Relaxed structures: F-43m InSb(110) on Fm-3m Li2S(110)

3 cells of InSb(110) on 4 of Li2S(110), with [1-1-2] along [1-10]; the film is strained by +0.1% and +0.1% in the plane and +0.0% along its normal. The learned potential PET-MAD placed the film on the substrate, for up to three pairs of terminations. DFT then relaxed up to 6 Å on each side of the interface, with the rest of the substrate held and the rest of the film rigid, and the same atoms of each slab alone.

The interface (30 In, 72 Li, 36 S and 30 Sb atoms), relaxed in r2SCAN+rVV10:
168
Lattice="8.0042 0 0 0 11.3196 0 0 0 53.76" pbc="T T F"
S 0.004 0 7.107
S 4.006 0 7.107
S 0.004 5.66 7.107
S 4.006 5.66 7.107
Li 2.003 1.264 7.178
Li 6.005 1.264 7.178
Li 2.004 4.395 7.171
Li 6.006 4.395 7.171
Li 2.003 6.924 7.178
Li 6.005 6.924 7.178
Li 2.004 10.054 7.171
Li 6.006 10.054 7.171
S 2.002 2.831 9.037
S 6.004 2.831 9.037
S 2.002 8.49 9.037
S 6.004 8.49 9.037
Li 0.001 1.399 9.079
Li 4.003 1.399 9.079
Li 0 4.262 9.08
Li 4.002 4.262 9.08
Li 0.001 7.059 9.079
Li 4.003 7.059 9.079
Li 0 9.922 9.08
Li 4.002 9.922 9.08
S 0.001 0 11.085
S 4.003 0 11.085
Li 2.001 1.413 11.068
Li 6.003 1.413 11.068
Li 2.003 4.248 11.067
Li 6.005 4.248 11.067
S 0.001 5.66 11.085
S 4.003 5.66 11.085
Li 2.001 7.073 11.068
Li 6.003 7.073 11.068
Li 2.003 9.908 11.067
Li 6.005 9.908 11.067
Li 0 1.415 13.059
Li 4.002 1.415 13.059
S 2.001 2.83 13.059
S 6.003 2.83 13.059
Li 0 4.245 13.059
Li 4.002 4.245 13.059
Li 0 7.075 13.059
Li 4.002 7.075 13.059
S 2.001 8.49 13.059
S 6.003 8.49 13.059
Li 0 9.905 13.059
Li 4.002 9.905 13.059
S 0 0 15.06
S 4.002 0 15.06
Li 2.001 1.415 15.06
Li 6.003 1.415 15.06
Li 2.001 4.245 15.06
Li 6.003 4.245 15.06
S 0 5.66 15.06
S 4.002 5.66 15.06
Li 2.001 7.075 15.06
Li 6.003 7.075 15.06
Li 2.001 9.905 15.06
Li 6.003 9.905 15.06
Li 0 1.415 17.061
Li 4.002 1.415 17.061
S 2.001 2.83 17.061
S 6.003 2.83 17.061
Li 0 4.245 17.061
Li 4.002 4.245 17.061
Li 0 7.075 17.061
Li 4.002 7.075 17.061
S 2.001 8.49 17.061
S 6.003 8.49 17.061
Li 0 9.905 17.061
Li 4.002 9.905 17.061
S 4.013 5.646 18.996
S 8.001 11.311 18.986
S 4.002 0.01 19.096
Li 2.002 1.411 19.055
Li 6.002 1.406 19.072
Li 6.02 4.244 19.061
Li 1.995 4.252 19.051
S 8.001 5.674 19.092
Li 2.007 7.066 19.058
Li 6.007 7.083 19.068
Li 2.016 9.911 19.055
Li 5.984 9.908 19.073
Li 4.006 4.162 20.938
Li 0.038 1.406 20.963
Li 4.048 7.007 20.983
S 2.032 8.472 21.047
Li 8.003 9.903 20.959
Li 3.949 1.412 21.142
S 1.98 2.839 21.06
S 6.038 2.809 21.116
Li 0.03 4.256 21.061
Li 7.98 7.154 21.123
S 5.974 8.5 21.128
Li 4 9.893 21.124
S 4.016 5.474 22.812
S 0.069 11.315 22.778
Li 6.045 4.401 22.943
Li 2.196 6.972 22.895
Li 1.935 9.991 22.933
Li 6.086 1.254 23.031
Li 2.021 4.3 22.996
Li 6.11 10.005 23.087
S 3.905 -0.001 23.188
Li 1.881 1.423 23.171
S 0.006 5.908 23.185
Li 5.739 7.044 23.214
Sb 3.652 7.664 25.41
Sb 1.171 3.407 25.578
In 1.099 6.239 25.698
Sb 6.419 11.127 25.779
In 3.753 10.427 25.91
In 6.647 2.494 26.363
In 4.827 6.768 27.852
Sb 7.614 7.418 27.884
Sb 4.904 3.89 28.023
Sb 2.214 0 28.067
In 2.302 2.783 28.06
In 7.632 10.245 28.103
In 6.256 2.809 30.304
Sb 0.92 3.752 30.304
In 0.92 6.582 30.304
Sb 3.588 7.526 30.304
In 3.588 10.356 30.304
Sb 6.256 11.299 30.304
In 2.254 2.809 32.611
Sb 4.922 3.752 32.611
In 4.922 6.582 32.611
Sb 7.59 7.526 32.611
In 7.59 10.356 32.611
Sb 2.254 11.299 32.611
In 6.256 2.809 34.918
Sb 0.92 3.752 34.918
In 0.92 6.582 34.918
Sb 3.588 7.526 34.918
In 3.588 10.356 34.918
Sb 6.256 11.299 34.918
In 2.254 2.809 37.225
Sb 4.922 3.752 37.225
In 4.922 6.582 37.225
Sb 7.59 7.526 37.225
In 7.59 10.356 37.225
Sb 2.254 11.299 37.225
In 6.256 2.809 39.533
Sb 0.92 3.752 39.533
In 0.92 6.582 39.533
Sb 3.588 7.526 39.533
In 3.588 10.356 39.533
Sb 6.256 11.299 39.533
In 2.254 2.809 41.84
Sb 4.922 3.752 41.84
In 4.922 6.582 41.84
Sb 7.59 7.526 41.84
In 7.59 10.356 41.84
Sb 2.254 11.299 41.84
Sb 6.216 0.002 44.117
Sb 0.88 3.775 44.117
Sb 3.548 7.548 44.117
In 6.213 2.835 44.203
In 0.877 6.608 44.203
In 3.545 10.381 44.203
In 2.639 2.521 45.887
In 5.307 6.294 45.887
In 7.975 10.067 45.887
Sb 5.087 3.621 46.704
Sb 7.755 7.394 46.704
Sb 2.419 11.167 46.704

The strained slab of F-43m InSb(110) alone (30 In and 30 Sb atoms), relaxed in r2SCAN+rVV10:
60
Lattice="8.0042 0 0 0 11.3196 0 0 0 34.56" pbc="T T F"
Sb 1.114 3.609 6.636
Sb 3.782 7.382 6.636
Sb 6.45 11.155 6.636
In 6.663 2.514 7.46
In 1.327 6.288 7.46
In 3.995 10.061 7.46
In 2.222 2.827 9.135
In 4.891 6.6 9.135
In 7.559 10.373 9.135
Sb 4.901 3.764 9.242
Sb 7.569 7.537 9.242
Sb 2.233 11.31 9.242
In 6.283 2.797 11.512
Sb 0.947 3.74 11.512
In 0.947 6.57 11.512
Sb 3.615 7.513 11.512
In 3.615 10.343 11.512
Sb 6.283 11.286 11.512
In 2.281 2.797 13.819
Sb 4.949 3.74 13.819
In 4.949 6.57 13.819
Sb 7.617 7.513 13.819
In 7.617 10.343 13.819
Sb 2.281 11.286 13.819
In 6.283 2.797 16.127
Sb 0.947 3.74 16.127
In 0.947 6.57 16.127
Sb 3.615 7.513 16.127
In 3.615 10.343 16.127
Sb 6.283 11.286 16.127
In 2.281 2.797 18.434
Sb 4.949 3.74 18.434
In 4.949 6.57 18.434
Sb 7.617 7.513 18.434
In 7.617 10.343 18.434
Sb 2.281 11.286 18.434
In 6.283 2.797 20.741
Sb 0.947 3.74 20.741
In 0.947 6.57 20.741
Sb 3.615 7.513 20.741
In 3.615 10.343 20.741
Sb 6.283 11.286 20.741
In 2.281 2.797 23.048
Sb 4.949 3.74 23.048
In 4.949 6.57 23.048
Sb 7.617 7.513 23.048
In 7.617 10.343 23.048
Sb 2.281 11.286 23.048
Sb 0.907 3.762 25.325
Sb 3.575 7.535 25.325
Sb 6.243 11.309 25.325
In 6.24 2.822 25.411
In 0.904 6.595 25.411
In 3.572 10.368 25.411
In 2.666 2.508 27.095
In 5.334 6.281 27.095
In 8.002 10.055 27.095
Sb 5.114 3.608 27.912
Sb 7.782 7.381 27.912
Sb 2.445 11.155 27.912
